Relaxed point defects in CaMgMo6S8 (P-1)

Each is one defect in a periodic cell, named by the atoms that it adds and removes. Nearby atoms may have rearranged, and its site needn't be the most stable one. Unless it was free, the lattice is the bulk crystal's, which may come from another functional.

One S vacancy (Ca6Mg6Mo36S47), relaxed in r2SCAN+rVV10:
95
Lattice="-7.4594 6.7113 -0.0672 -14.1869 13.449 -13.5271 -19.8067 0.0645 -0.1505" pbc="T T T"
Mo -26.276 16.227 -13.219
Mo -19.675 16.217 -13.164
Mo -32.878 16.252 -13.248
Mo -38.304 18.624 -13.149
Mo -31.686 18.581 -13.099
Mo -25.101 18.563 -13.072
S -28.677 15.441 -12.796
S -35.277 15.474 -12.842
S -22.067 15.417 -12.739
S -31.895 14.248 -12.084
S -25.263 14.245 -12.071
S -18.666 14.22 -12.034
S -28.702 11.989 -11.88
Mo -37.302 16.51 -11.932
Mo -30.697 16.477 -11.874
S -15.508 11.95 -11.799
S -22.08 11.962 -11.827
Mo -24.097 16.463 -11.838
S -32.785 17.568 -11.165
S -26.203 17.547 -11.136
S -19.6 17.527 -11.074
Ca -34.884 14.182 -10.423
Ca -28.335 14.159 -10.363
Ca -21.735 14.119 -10.306
S -28.955 9.484 -9.404
S -15.762 9.443 -9.31
S -22.357 9.467 -9.333
S -32.991 14.947 -8.677
S -26.398 14.917 -8.656
Mo -24.491 10.488 -8.64
Mo -17.899 10.465 -8.619
Mo -11.291 10.45 -8.564
S -19.793 14.903 -8.607
S -29.911 12.739 -8.438
S -23.313 12.709 -8.365
S -16.709 12.694 -8.353
S -26.496 11.511 -7.756
S -19.908 11.493 -7.737
S -13.301 11.48 -7.685
Mo -23.433 8.38 -7.406
Mo -16.84 8.363 -7.379
Mo -10.236 8.346 -7.328
Mo -28.884 10.739 -7.293
Mo -22.275 10.713 -7.222
Mo -15.685 10.695 -7.203
Mg -34.347 13.494 -6.985
Mg -27.725 13.471 -6.927
Mg -13.663 6.739 -6.803
Mo -25.67 9.51 -6.503
Mo -19.078 9.494 -6.483
Mo -12.475 9.478 -6.435
Mo -31.114 11.877 -6.4
Mo -24.502 11.845 -6.32
Mo -17.914 11.831 -6.309
S -28.057 8.746 -6.022
S -21.449 8.713 -5.948
S -14.855 8.701 -5.932
S -24.625 7.523 -5.372
S -18.033 7.5 -5.347
S -11.435 7.485 -5.305
Mo -30.083 9.775 -5.161
S -21.552 5.309 -5.1
Mo -23.468 9.734 -5.105
Mo -16.876 9.728 -5.066
S -14.943 5.265 -5.022
S -8.359 5.267 -5.014
S -25.567 10.732 -4.395
S -19.022 10.746 -4.398
S -12.426 10.731 -4.343
Ca -26.185 6.151 -3.497
Ca -19.524 6.105 -3.447
Ca -12.925 6.126 -3.404
S -21.955 2.71 -2.623
S -8.746 2.643 -2.527
Mo -17.451 3.74 -1.865
S -26.101 8.305 -1.927
S -19.51 8.279 -1.904
Mo -10.865 3.73 -1.849
Mo -4.267 3.733 -1.791
S -12.897 8.271 -1.841
S -22.949 6.058 -1.688
S -16.329 5.97 -1.642
S -9.73 5.966 -1.606
S -19.518 4.811 -0.994
S -12.936 4.75 -0.995
S -6.31 4.767 -0.899
Mo -16.5 1.685 -0.664
Mo -9.894 1.63 -0.617
Mo -3.291 1.626 -0.569
Mo -21.906 4.035 -0.553
Mo -15.335 3.955 -0.523
Mo -8.702 3.972 -0.462
Mg -14.171 6.709 -0.16
Mg -20.759 6.758 -0.209
Mg -7.545 6.722 -0.101
